Relaxed surfaces of Ti3Pt23Mg2 (P2/m)

Miller indices refer to the conventional cell with roughly a = 6.2 Å, b = 3.9 Å, c = 17.6 Å, beta = 98.1°. A slab's termination, or an adsorbate's site, needn't be the most stable one. Unless it was free, the lattice is the bulk crystal's, which may come from another functional.

A (11-6) slab with H added as an adsorbate (1 H, 8 Mg, 92 Pt and 12 Ti atoms), relaxed in RPBE with the first 56 atoms held:
113
Lattice="7.4774 0 0 -0.1263 25.8906 0 0 0 21.7494" pbc="T T F"
Mg 4.733 5.335 6.014
Pt 0.474 1.613 6.101
Pt 2.576 3.364 6.091
Pt 2.04 6.275 6.096
Pt 4.23 8.157 6.122
Pt 1.56 8.997 6.146
Pt 3.626 10.885 6.138
Pt 5.697 12.642 6.132
Mg 0.387 14.592 6.076
Pt 5.274 2.481 6.157
Pt 0.014 4.345 6.159
Pt 6.898 7.193 6.179
Pt 0.914 11.722 6.189
Pt 3.154 13.604 6.228
Pt 5.164 15.548 6.163
Pt 2.536 16.45 6.236
Pt 7.343 17.415 6.183
Pt 4.682 18.266 6.221
Pt 6.773 20.171 6.21
Pt 3.984 20.974 6.222
Pt 1.344 21.954 6.185
Pt 0.941 24.79 6.212
Ti 3.131 0.648 6.332
Ti 6.315 9.956 6.342
Pt 6.227 22.879 6.272
Pt 3.526 23.795 6.316
Pt 5.662 25.662 6.259
Ti 1.947 19.261 6.386
Ti 0.979 3.197 8.32
Pt 3.635 2.238 8.392
Pt 5.772 4.123 8.421
Pt 3.093 5.014 8.36
Mg 2.581 7.805 8.4
Pt 7.351 8.807 8.438
Pt 4.712 9.719 8.438
Pt 6.218 14.264 8.433
Pt 1.553 0.427 8.462
Pt 6.434 1.414 8.472
Pt 0.431 5.938 8.47
Pt 5.282 6.87 8.467
Pt 2.053 10.637 8.5
Pt 6.802 11.546 8.467
Ti 4.147 12.45 8.452
Pt 1.439 13.375 8.498
Pt 3.556 15.179 8.526
Pt 0.927 16.128 8.513
Mg 5.702 17.063 8.463
Pt 2.975 18.072 8.485
Pt 0.346 18.973 8.491
Pt 5.169 19.884 8.533
Pt 2.464 20.801 8.544
Ti 7.263 21.718 8.464
Pt 4.059 25.387 8.54
Pt 4.629 22.639 8.619
Pt 1.834 23.462 8.554
Pt 6.689 24.436 8.579
Pt 1.49 4.728 10.627
Pt 2.055 1.979 10.707
Pt 6.905 2.932 10.668
Pt 4.282 3.907 10.694
Pt 3.651 6.576 10.709
Pt 0.944 7.487 10.714
Pt 5.174 11.251 10.726
Pt 2.564 12.155 10.738
Pt 4.057 16.729 10.747
Pt 7.287 0.063 10.775
Pt 4.689 1.047 10.785
Ti 6.328 5.65 10.778
Pt 5.763 8.403 10.76
Pt 3.138 9.317 10.771
Mg 0.403 10.303 10.785
Pt 7.372 13.1 10.809
Pt 4.672 13.99 10.753
Ti 1.967 14.922 10.797
Pt 6.788 15.818 10.781
Pt 1.399 17.647 10.811
Pt 6.238 18.56 10.808
Mg 3.535 19.564 10.85
Pt 0.835 20.497 10.78
Pt 5.687 21.428 10.779
Pt 0.346 23.243 10.827
Pt 3.026 22.354 10.889
Ti 5.136 24.169 10.93
Pt 2.481 25.128 10.855
Ti 3.112 0.825 12.916
Pt 2.589 3.569 12.93
Ti 4.172 8.105 12.872
Ti 7.267 17.413 12.904
Pt 0.454 1.706 12.989
Pt 5.176 2.579 13.031
Pt 7.363 4.487 12.969
Pt 2.133 6.391 13.024
Pt 6.815 7.191 13.029
Pt 1.413 9.088 13.02
Pt 2.946 13.776 12.996
Pt 4.767 5.412 13.062
Pt 6.267 9.952 13.067
Pt 3.579 10.865 13.101
Pt 0.939 11.829 13.071
Pt 0.405 14.732 13.119
Pt 5.198 15.649 13.055
Pt 2.48 16.492 13.111
Pt 4.554 18.376 13.103
Pt 1.889 19.216 13.122
Pt 6.699 20.171 13.068
Pt 6.106 23.025 13.087
Pt 0.844 24.887 13.087
Pt 5.639 25.756 13.146
Mg 5.715 12.766 13.171
Pt 4.078 21.098 13.152
Mg 1.384 22.034 13.238
Pt 3.541 24.004 13.156
H 3.748 10.86 14.664

A (11-6) slab with H added as an adsorbate (1 H, 8 Mg, 92 Pt and 12 Ti atoms), relaxed in RPBE with the first 56 atoms held:
113
Lattice="7.4774 0 0 -0.1263 25.8906 0 0 0 21.7494" pbc="T T F"
Mg 4.733 5.335 6.014
Pt 0.474 1.613 6.101
Pt 2.576 3.364 6.091
Pt 2.04 6.275 6.096
Pt 4.23 8.157 6.122
Pt 1.56 8.997 6.146
Pt 3.626 10.885 6.138
Pt 5.697 12.642 6.132
Mg 0.387 14.592 6.076
Pt 5.274 2.481 6.157
Pt 0.014 4.345 6.159
Pt 6.898 7.193 6.179
Pt 0.914 11.722 6.189
Pt 3.154 13.604 6.228
Pt 5.164 15.548 6.163
Pt 2.536 16.45 6.236
Pt 7.343 17.415 6.183
Pt 4.682 18.266 6.221
Pt 6.773 20.171 6.21
Pt 3.984 20.974 6.222
Pt 1.344 21.954 6.185
Pt 0.941 24.79 6.212
Ti 3.131 0.648 6.332
Ti 6.315 9.956 6.342
Pt 6.227 22.879 6.272
Pt 3.526 23.795 6.316
Pt 5.662 25.662 6.259
Ti 1.947 19.261 6.386
Ti 0.979 3.197 8.32
Pt 3.635 2.238 8.392
Pt 5.772 4.123 8.421
Pt 3.093 5.014 8.36
Mg 2.581 7.805 8.4
Pt 7.351 8.807 8.438
Pt 4.712 9.719 8.438
Pt 6.218 14.264 8.433
Pt 1.553 0.427 8.462
Pt 6.434 1.414 8.472
Pt 0.431 5.938 8.47
Pt 5.282 6.87 8.467
Pt 2.053 10.637 8.5
Pt 6.802 11.546 8.467
Ti 4.147 12.45 8.452
Pt 1.439 13.375 8.498
Pt 3.556 15.179 8.526
Pt 0.927 16.128 8.513
Mg 5.702 17.063 8.463
Pt 2.975 18.072 8.485
Pt 0.346 18.973 8.491
Pt 5.169 19.884 8.533
Pt 2.464 20.801 8.544
Ti 7.263 21.718 8.464
Pt 4.059 25.387 8.54
Pt 4.629 22.639 8.619
Pt 1.834 23.462 8.554
Pt 6.689 24.436 8.579
Pt 1.49 4.728 10.629
Pt 2.057 1.983 10.706
Pt 6.906 2.933 10.669
Pt 4.284 3.906 10.695
Pt 3.655 6.567 10.706
Pt 0.946 7.482 10.713
Pt 5.188 11.239 10.737
Pt 2.561 12.186 10.722
Pt 4.676 13.99 10.745
Pt 4.063 16.732 10.743
Pt 7.29 0.064 10.774
Pt 4.692 1.049 10.785
Ti 6.331 5.65 10.782
Pt 5.77 8.396 10.758
Pt 3.138 9.295 10.757
Mg 0.413 10.304 10.785
Pt 7.376 13.101 10.812
Ti 1.972 14.915 10.797
Pt 6.797 15.819 10.784
Pt 1.402 17.661 10.823
Pt 6.244 18.564 10.797
Pt 0.829 20.502 10.776
Pt 5.674 21.423 10.796
Pt 0.342 23.245 10.828
Mg 3.537 19.569 10.874
Pt 3.027 22.363 10.883
Ti 5.136 24.172 10.928
Pt 2.482 25.134 10.855
Ti 3.119 0.836 12.916
Pt 2.593 3.575 12.931
Ti 4.166 8.111 12.859
Ti 7.258 17.408 12.902
Pt 0.461 1.707 12.99
Pt 5.179 2.584 13.033
Pt 7.368 4.493 12.972
Pt 2.132 6.396 13.026
Pt 6.823 7.199 13.035
Pt 1.432 9.102 13.024
Pt 3.581 10.906 13.012
Pt 2.963 13.752 13.021
Pt 5.194 15.61 13.049
Pt 4.773 5.417 13.064
Pt 6.25 9.953 13.064
Pt 0.954 11.818 13.083
Pt 0.415 14.718 13.113
Pt 2.492 16.469 13.094
Pt 4.606 18.324 13.106
Pt 6.708 20.172 13.06
Pt 6.111 23.032 13.087
Pt 0.848 24.888 13.089
Pt 5.651 25.764 13.148
Mg 5.73 12.765 13.179
Pt 1.908 19.21 13.153
Pt 4.106 21.121 13.226
Mg 1.383 22.044 13.207
Pt 3.547 24.023 13.153
H 2.857 20.323 14.178

A (11-6) slab with OH added as an adsorbate (1 H, 8 Mg, 1 O, 92 Pt and 12 Ti atoms), relaxed in RPBE with the first 56 atoms held:
114
Lattice="7.4774 0 0 -0.1263 25.8906 0 0 0 21.7494" pbc="T T F"
Mg 4.733 5.335 6.014
Pt 0.474 1.613 6.101
Pt 2.576 3.364 6.091
Pt 2.04 6.275 6.096
Pt 4.23 8.157 6.122
Pt 1.56 8.997 6.146
Pt 3.626 10.885 6.138
Pt 5.697 12.642 6.132
Mg 0.387 14.592 6.076
Pt 5.274 2.481 6.157
Pt 0.014 4.345 6.159
Pt 6.898 7.193 6.179
Pt 0.914 11.722 6.189
Pt 3.154 13.604 6.228
Pt 5.164 15.548 6.163
Pt 2.536 16.45 6.236
Pt 7.343 17.415 6.183
Pt 4.682 18.266 6.221
Pt 6.773 20.171 6.21
Pt 3.984 20.974 6.222
Pt 1.344 21.954 6.185
Pt 0.941 24.79 6.212
Ti 3.131 0.648 6.332
Ti 6.315 9.956 6.342
Pt 6.227 22.879 6.272
Pt 3.526 23.795 6.316
Pt 5.662 25.662 6.259
Ti 1.947 19.261 6.386
Ti 0.979 3.197 8.32
Pt 3.635 2.238 8.392
Pt 5.772 4.123 8.421
Pt 3.093 5.014 8.36
Mg 2.581 7.805 8.4
Pt 7.351 8.807 8.438
Pt 4.712 9.719 8.438
Pt 6.218 14.264 8.433
Pt 1.553 0.427 8.462
Pt 6.434 1.414 8.472
Pt 0.431 5.938 8.47
Pt 5.282 6.87 8.467
Pt 2.053 10.637 8.5
Pt 6.802 11.546 8.467
Ti 4.147 12.45 8.452
Pt 1.439 13.375 8.498
Pt 3.556 15.179 8.526
Pt 0.927 16.128 8.513
Mg 5.702 17.063 8.463
Pt 2.975 18.072 8.485
Pt 0.346 18.973 8.491
Pt 5.169 19.884 8.533
Pt 2.464 20.801 8.544
Ti 7.263 21.718 8.464
Pt 4.059 25.387 8.54
Pt 4.629 22.639 8.619
Pt 1.834 23.462 8.554
Pt 6.689 24.436 8.579
Pt 1.495 4.728 10.623
Pt 2.058 1.977 10.705
Pt 6.907 2.933 10.665
Pt 4.284 3.908 10.694
Pt 3.661 6.576 10.688
Pt 0.946 7.489 10.695
Pt 5.18 11.248 10.713
Pt 2.557 12.198 10.712
Pt 4.062 16.735 10.745
Pt 7.289 0.063 10.775
Pt 4.691 1.049 10.784
Ti 6.322 5.664 10.764
Pt 5.774 8.41 10.753
Pt 3.176 9.267 10.842
Mg 0.422 10.318 10.757
Pt 7.375 13.113 10.811
Pt 4.678 14.002 10.752
Ti 1.967 14.925 10.793
Pt 6.791 15.828 10.78
Pt 1.403 17.654 10.811
Pt 6.241 18.565 10.809
Mg 3.536 19.566 10.849
Pt 0.835 20.502 10.78
Pt 5.687 21.429 10.779
Pt 0.346 23.245 10.828
Pt 3.026 22.355 10.888
Ti 5.139 24.169 10.931
Pt 2.484 25.128 10.857
Ti 3.117 0.828 12.915
Pt 2.59 3.563 12.926
Ti 7.278 17.415 12.907
Pt 0.453 1.708 12.989
Pt 5.176 2.572 13.037
Pt 7.377 4.485 12.958
Pt 4.782 5.397 13.033
Pt 2.129 6.389 12.982
Pt 6.817 7.197 13.005
Pt 1.409 9.122 12.977
Pt 6.258 9.988 13.002
Pt 3.58 10.983 12.985
Pt 2.96 13.775 13.02
Pt 0.941 11.836 13.079
Pt 0.419 14.738 13.114
Pt 5.205 15.66 13.056
Pt 2.491 16.491 13.105
Pt 4.555 18.382 13.103
Pt 1.891 19.223 13.122
Pt 6.702 20.175 13.07
Pt 6.109 23.025 13.089
Pt 0.847 24.89 13.088
Pt 5.643 25.753 13.146
Mg 5.731 12.799 13.169
Pt 4.081 21.101 13.154
Mg 1.386 22.038 13.238
Pt 3.544 24.002 13.157
Ti 4.192 8.041 13.329
O 4.048 8.251 15.116
H 3.325 8.233 15.761

A (11-6) slab (8 Mg, 92 Pt and 12 Ti atoms), relaxed in RPBE with the first 56 atoms held:
112
Lattice="7.4774 0 0 -0.1263 25.8906 0 0 0 21.7494" pbc="T T F"
Mg 4.733 5.335 6.014
Pt 0.474 1.613 6.101
Pt 2.576 3.364 6.091
Pt 2.04 6.275 6.096
Pt 4.23 8.157 6.122
Pt 1.56 8.997 6.146
Pt 3.626 10.885 6.138
Pt 5.697 12.642 6.132
Mg 0.387 14.592 6.076
Pt 5.274 2.481 6.157
Pt 0.014 4.345 6.159
Pt 6.898 7.193 6.179
Pt 0.914 11.722 6.189
Pt 3.154 13.604 6.228
Pt 5.164 15.548 6.163
Pt 2.536 16.45 6.236
Pt 7.343 17.415 6.183
Pt 4.682 18.266 6.221
Pt 6.773 20.171 6.21
Pt 3.984 20.974 6.222
Pt 1.344 21.954 6.185
Pt 0.941 24.79 6.212
Ti 3.131 0.648 6.332
Ti 6.315 9.956 6.342
Pt 6.227 22.879 6.272
Pt 3.526 23.795 6.316
Pt 5.662 25.662 6.259
Ti 1.947 19.261 6.386
Ti 0.979 3.197 8.32
Pt 3.635 2.238 8.392
Pt 5.772 4.123 8.421
Pt 3.093 5.014 8.36
Mg 2.581 7.805 8.4
Pt 7.351 8.807 8.438
Pt 4.712 9.719 8.438
Pt 6.218 14.264 8.433
Pt 1.553 0.427 8.462
Pt 6.434 1.414 8.472
Pt 0.431 5.938 8.47
Pt 5.282 6.87 8.467
Pt 2.053 10.637 8.5
Pt 6.802 11.546 8.467
Ti 4.147 12.45 8.452
Pt 1.439 13.375 8.498
Pt 3.556 15.179 8.526
Pt 0.927 16.128 8.513
Mg 5.702 17.063 8.463
Pt 2.975 18.072 8.485
Pt 0.346 18.973 8.491
Pt 5.169 19.884 8.533
Pt 2.464 20.801 8.544
Ti 7.263 21.718 8.464
Pt 4.059 25.387 8.54
Pt 4.629 22.639 8.619
Pt 1.834 23.462 8.554
Pt 6.689 24.436 8.579
Pt 1.49 4.728 10.632
Pt 2.059 1.979 10.708
Pt 6.908 2.931 10.67
Pt 4.284 3.905 10.696
Pt 3.654 6.568 10.702
Pt 0.946 7.485 10.714
Pt 5.188 11.243 10.738
Pt 2.56 12.191 10.721
Pt 4.062 16.733 10.746
Pt 7.291 0.064 10.776
Pt 4.693 1.049 10.785
Ti 6.332 5.651 10.786
Pt 5.77 8.397 10.761
Pt 3.14 9.298 10.765
Mg 0.414 10.309 10.784
Pt 7.376 13.106 10.814
Pt 4.679 13.994 10.752
Ti 1.969 14.921 10.796
Pt 6.792 15.823 10.78
Pt 1.404 17.65 10.811
Pt 6.242 18.563 10.809
Pt 0.836 20.5 10.78
Pt 5.688 21.429 10.78
Pt 0.347 23.245 10.828
Mg 3.537 19.565 10.85
Pt 3.027 22.354 10.889
Ti 5.14 24.168 10.931
Pt 2.485 25.128 10.857
Ti 3.116 0.828 12.915
Pt 2.594 3.575 12.933
Ti 4.167 8.106 12.859
Ti 7.277 17.415 12.906
Pt 0.459 1.707 12.992
Pt 5.179 2.58 13.033
Pt 7.368 4.489 12.975
Pt 2.133 6.399 13.02
Pt 6.824 7.201 13.038
Pt 1.431 9.111 13.024
Pt 3.582 10.923 13.009
Pt 2.963 13.772 13.018
Pt 4.776 5.417 13.064
Pt 6.252 9.964 13.057
Pt 0.957 11.826 13.088
Pt 0.42 14.732 13.115
Pt 5.204 15.652 13.054
Pt 2.491 16.491 13.11
Pt 4.558 18.378 13.104
Pt 1.893 19.218 13.123
Pt 6.703 20.172 13.068
Pt 6.11 23.027 13.089
Pt 0.847 24.888 13.089
Pt 5.643 25.756 13.145
Mg 5.732 12.783 13.186
Pt 4.084 21.099 13.154
Mg 1.388 22.036 13.243
Pt 3.545 24.004 13.156

A (212) slab with H added as an adsorbate (1 H, 8 Mg, 92 Pt and 12 Ti atoms), relaxed in RPBE with the first 56 atoms held:
113
Lattice="10.2189 0 0 4.7898 18.9034 0 0 0 21.8242" pbc="T T F"
Mg 2.82 5.184 6.099
Pt 3.959 9.902 6.131
Mg 4.423 17.301 6.114
Pt 3.642 2.399 6.172
Pt 0.816 3.15 6.199
Pt 8.373 3.866 6.224
Pt 5.643 4.428 6.221
Pt 10.241 5.94 6.198
Pt 7.52 6.573 6.2
Pt 4.875 7.263 6.224
Pt 2.084 7.908 6.243
Pt 6.826 9.203 6.204
Pt 11.444 10.603 6.205
Pt 8.77 11.257 6.214
Pt 5.998 11.918 6.219
Pt 10.636 13.273 6.207
Pt 5.225 14.529 6.185
Pt 12.641 15.263 6.192
Pt 9.997 15.993 6.216
Pt 7.251 16.549 6.245
Pt 11.868 18.065 6.192
Pt 9.155 18.679 6.193
Pt 1.708 0.487 6.276
Pt 9.099 1.152 6.265
Pt 3.31 12.61 6.254
Ti 6.348 1.815 6.394
Ti 9.522 8.564 6.378
Ti 7.94 13.958 6.392
Pt 10.984 8.997 8.445
Pt 5.875 0.263 8.499
Ti 3.168 0.911 8.494
Pt 7.82 2.256 8.511
Pt 5.112 2.947 8.503
Pt 2.413 3.555 8.474
Mg 9.877 4.285 8.486
Pt 7.09 5.017 8.541
Pt 4.358 5.652 8.53
Pt 1.652 6.325 8.5
Pt 9.061 7.008 8.522
Ti 6.327 7.647 8.477
Pt 8.257 9.686 8.49
Pt 5.537 10.346 8.505
Pt 2.845 11.009 8.542
Pt 7.461 12.396 8.482
Ti 4.765 13.061 8.482
Pt 9.447 14.393 8.489
Pt 6.723 15.043 8.537
Pt 4.005 15.682 8.484
Mg 11.487 16.426 8.478
Pt 8.703 17.151 8.542
Pt 5.966 17.74 8.532
Pt 13.48 18.462 8.543
Pt 0.449 1.535 8.565
Pt 3.645 8.308 8.555
Pt 10.332 11.712 8.59
Pt 12.255 13.694 8.55
Pt 7.842 8.097 10.733
Pt 7.505 0.642 10.833
Pt 4.68 1.337 10.767
Pt 1.99 2.062 10.793
Pt 9.469 2.655 10.782
Mg 6.684 3.381 10.847
Pt 3.951 4.117 10.84
Pt 1.234 4.764 10.786
Pt 8.728 5.416 10.835
Pt 5.918 6.116 10.771
Ti 3.193 6.747 10.84
Pt 10.714 7.413 10.84
Pt 5.11 8.803 10.782
Pt 2.418 9.461 10.817
Pt 9.917 10.123 10.833
Pt 4.31 11.503 10.769
Ti 11.848 12.161 10.844
Pt 9.111 12.8 10.797
Pt 6.302 13.485 10.822
Pt 3.598 14.16 10.79
Pt 11.079 14.797 10.785
Mg 8.297 15.519 10.837
Pt 5.544 16.26 10.844
Pt 13.054 16.865 10.82
Pt 10.337 17.564 10.832
Pt 7.539 18.264 10.777
Ti 15.001 18.9 10.832
Pt 7.189 10.811 10.879
Ti 10.24 5.853 12.929
Ti 8.652 11.243 12.945
Ti 11.827 17.99 12.944
Pt 1.447 0.411 13.026
Pt 9.019 1.127 13.136
Pt 6.321 1.773 13.126
Pt 10.925 3.26 13.075
Pt 8.18 3.818 13.105
Pt 5.533 4.549 13.129
Pt 2.734 5.274 13.137
Pt 7.542 6.535 13.117
Pt 4.647 7.199 13.069
Pt 12.176 7.886 13.103
Pt 9.406 8.55 13.108
Pt 6.73 9.201 13.12
Pt 11.351 10.6 13.116
Pt 5.871 11.894 13.082
Pt 13.299 12.545 13.095
Pt 10.653 13.227 13.114
Pt 7.93 13.852 13.126
Pt 12.536 15.379 13.101
Pt 9.8 15.917 13.099
Pt 7.128 16.647 13.114
Mg 3.539 2.494 13.208
Pt 3.994 9.903 13.191
Mg 5.134 14.621 13.225
Pt 14.52 17.406 13.155
Pt 9.115 18.638 13.152
H 9.194 18.782 14.717

A (212) slab with H added as an adsorbate (1 H, 8 Mg, 92 Pt and 12 Ti atoms), relaxed in RPBE with the first 56 atoms held:
113
Lattice="10.2189 0 0 4.7898 18.9034 0 0 0 21.8242" pbc="T T F"
Mg 2.82 5.184 6.099
Pt 3.959 9.902 6.131
Mg 4.423 17.301 6.114
Pt 3.642 2.399 6.172
Pt 0.816 3.15 6.199
Pt 8.373 3.866 6.224
Pt 5.643 4.428 6.221
Pt 10.241 5.94 6.198
Pt 7.52 6.573 6.2
Pt 4.875 7.263 6.224
Pt 2.084 7.908 6.243
Pt 6.826 9.203 6.204
Pt 11.444 10.603 6.205
Pt 8.77 11.257 6.214
Pt 5.998 11.918 6.219
Pt 10.636 13.273 6.207
Pt 5.225 14.529 6.185
Pt 12.641 15.263 6.192
Pt 9.997 15.993 6.216
Pt 7.251 16.549 6.245
Pt 11.868 18.065 6.192
Pt 9.155 18.679 6.193
Pt 1.708 0.487 6.276
Pt 9.099 1.152 6.265
Pt 3.31 12.61 6.254
Ti 6.348 1.815 6.394
Ti 9.522 8.564 6.378
Ti 7.94 13.958 6.392
Pt 10.984 8.997 8.445
Pt 5.875 0.263 8.499
Ti 3.168 0.911 8.494
Pt 7.82 2.256 8.511
Pt 5.112 2.947 8.503
Pt 2.413 3.555 8.474
Mg 9.877 4.285 8.486
Pt 7.09 5.017 8.541
Pt 4.358 5.652 8.53
Pt 1.652 6.325 8.5
Pt 9.061 7.008 8.522
Ti 6.327 7.647 8.477
Pt 8.257 9.686 8.49
Pt 5.537 10.346 8.505
Pt 2.845 11.009 8.542
Pt 7.461 12.396 8.482
Ti 4.765 13.061 8.482
Pt 9.447 14.393 8.489
Pt 6.723 15.043 8.537
Pt 4.005 15.682 8.484
Mg 11.487 16.426 8.478
Pt 8.703 17.151 8.542
Pt 5.966 17.74 8.532
Pt 13.48 18.462 8.543
Pt 0.449 1.535 8.565
Pt 3.645 8.308 8.555
Pt 10.332 11.712 8.59
Pt 12.255 13.694 8.55
Pt 7.837 8.1 10.731
Ti 10.218 0 10.831
Pt 7.498 0.647 10.841
Pt 4.696 1.345 10.775
Pt 1.991 2.068 10.787
Pt 9.468 2.663 10.777
Pt 3.945 4.133 10.83
Pt 1.229 4.768 10.786
Pt 8.72 5.422 10.826
Pt 5.918 6.104 10.793
Ti 3.191 6.749 10.84
Pt 10.71 7.416 10.842
Pt 5.111 8.802 10.781
Pt 2.418 9.465 10.816
Pt 9.916 10.129 10.831
Pt 4.31 11.505 10.768
Ti 11.849 12.164 10.846
Pt 9.114 12.805 10.8
Pt 6.304 13.488 10.823
Pt 3.599 14.16 10.794
Pt 11.086 14.795 10.779
Mg 8.297 15.525 10.839
Pt 5.542 16.257 10.846
Pt 13.064 16.869 10.822
Pt 10.355 17.549 10.814
Pt 7.508 18.276 10.757
Mg 6.682 3.391 10.875
Pt 7.189 10.817 10.878
Ti 10.232 5.851 12.927
Ti 8.654 11.253 12.946
Ti 11.822 17.985 12.932
Pt 1.473 0.418 13.051
Pt 9.035 1.133 13.116
Pt 10.947 3.242 13.073
Pt 8.244 3.85 13.114
Pt 2.722 5.287 13.134
Pt 7.541 6.559 13.113
Pt 4.646 7.204 13.065
Pt 12.176 7.901 13.103
Pt 9.409 8.565 13.108
Pt 6.731 9.215 13.123
Pt 11.349 10.611 13.116
Pt 5.871 11.903 13.081
Pt 13.299 12.552 13.098
Pt 10.653 13.239 13.121
Pt 7.932 13.867 13.127
Pt 12.536 15.381 13.101
Pt 9.802 15.936 13.1
Pt 7.14 16.658 13.124
Pt 9.079 18.643 13.053
Pt 6.314 1.765 13.157
Mg 3.535 2.504 13.185
Pt 5.537 4.576 13.213
Pt 3.997 9.91 13.189
Mg 5.136 14.628 13.228
Pt 14.536 17.411 13.15
H 5.684 3.097 14.18

A (212) slab with H added as an adsorbate (1 H, 8 Mg, 92 Pt and 12 Ti atoms), relaxed in RPBE with the first 56 atoms held:
113
Lattice="10.2189 0 0 4.7898 18.9034 0 0 0 21.8242" pbc="T T F"
Mg 2.82 5.184 6.099
Pt 3.959 9.902 6.131
Mg 4.423 17.301 6.114
Pt 3.642 2.399 6.172
Pt 0.816 3.15 6.199
Pt 8.373 3.866 6.224
Pt 5.643 4.428 6.221
Pt 10.241 5.94 6.198
Pt 7.52 6.573 6.2
Pt 4.875 7.263 6.224
Pt 2.084 7.908 6.243
Pt 6.826 9.203 6.204
Pt 11.444 10.603 6.205
Pt 8.77 11.257 6.214
Pt 5.998 11.918 6.219
Pt 10.636 13.273 6.207
Pt 5.225 14.529 6.185
Pt 12.641 15.263 6.192
Pt 9.997 15.993 6.216
Pt 7.251 16.549 6.245
Pt 11.868 18.065 6.192
Pt 9.155 18.679 6.193
Pt 1.708 0.487 6.276
Pt 9.099 1.152 6.265
Pt 3.31 12.61 6.254
Ti 6.348 1.815 6.394
Ti 9.522 8.564 6.378
Ti 7.94 13.958 6.392
Pt 10.984 8.997 8.445
Pt 5.875 0.263 8.499
Ti 3.168 0.911 8.494
Pt 7.82 2.256 8.511
Pt 5.112 2.947 8.503
Pt 2.413 3.555 8.474
Mg 9.877 4.285 8.486
Pt 7.09 5.017 8.541
Pt 4.358 5.652 8.53
Pt 1.652 6.325 8.5
Pt 9.061 7.008 8.522
Ti 6.327 7.647 8.477
Pt 8.257 9.686 8.49
Pt 5.537 10.346 8.505
Pt 2.845 11.009 8.542
Pt 7.461 12.396 8.482
Ti 4.765 13.061 8.482
Pt 9.447 14.393 8.489
Pt 6.723 15.043 8.537
Pt 4.005 15.682 8.484
Mg 11.487 16.426 8.478
Pt 8.703 17.151 8.542
Pt 5.966 17.74 8.532
Pt 13.48 18.462 8.543
Pt 0.449 1.535 8.565
Pt 3.645 8.308 8.555
Pt 10.332 11.712 8.59
Pt 12.255 13.694 8.55
Pt 7.842 8.105 10.733
Ti 10.216 0.001 10.832
Pt 7.465 0.677 10.843
Pt 4.69 1.347 10.788
Pt 1.996 2.071 10.789
Pt 9.466 2.658 10.781
Pt 3.951 4.131 10.839
Pt 1.23 4.77 10.785
Pt 8.721 5.419 10.834
Pt 5.917 6.128 10.768
Ti 3.189 6.752 10.84
Pt 10.71 7.416 10.842
Pt 5.11 8.81 10.781
Pt 2.416 9.465 10.817
Pt 9.916 10.13 10.831
Pt 4.309 11.506 10.769
Ti 11.847 12.166 10.845
Pt 9.112 12.805 10.8
Pt 6.302 13.488 10.822
Pt 3.596 14.16 10.794
Pt 11.085 14.797 10.78
Mg 8.295 15.526 10.837
Pt 5.536 16.257 10.844
Pt 13.062 16.883 10.817
Pt 10.354 17.553 10.818
Pt 7.508 18.278 10.758
Mg 6.68 3.396 10.852
Pt 7.189 10.818 10.879
Ti 10.229 5.849 12.929
Ti 8.652 11.251 12.946
Ti 11.834 17.97 12.935
Pt 1.459 0.422 13.047
Pt 9.013 1.125 13.112
Pt 10.934 3.253 13.069
Pt 8.191 3.822 13.099
Pt 5.538 4.589 13.127
Pt 2.728 5.284 13.137
Pt 7.547 6.55 13.114
Pt 4.64 7.211 13.066
Pt 12.17 7.896 13.104
Pt 9.407 8.564 13.109
Pt 6.732 9.212 13.123
Pt 11.349 10.61 13.117
Pt 5.868 11.902 13.081
Pt 13.296 12.55 13.098
Pt 10.65 13.238 13.12
Pt 7.929 13.864 13.126
Pt 12.531 15.386 13.098
Pt 9.794 15.935 13.098
Pt 7.128 16.653 13.121
Pt 9.057 18.64 13.058
Pt 6.271 1.715 13.218
Mg 3.545 2.513 13.214
Pt 3.993 9.909 13.191
Mg 5.131 14.624 13.228
Pt 14.532 17.409 13.154
H 5.9 2.113 14.697
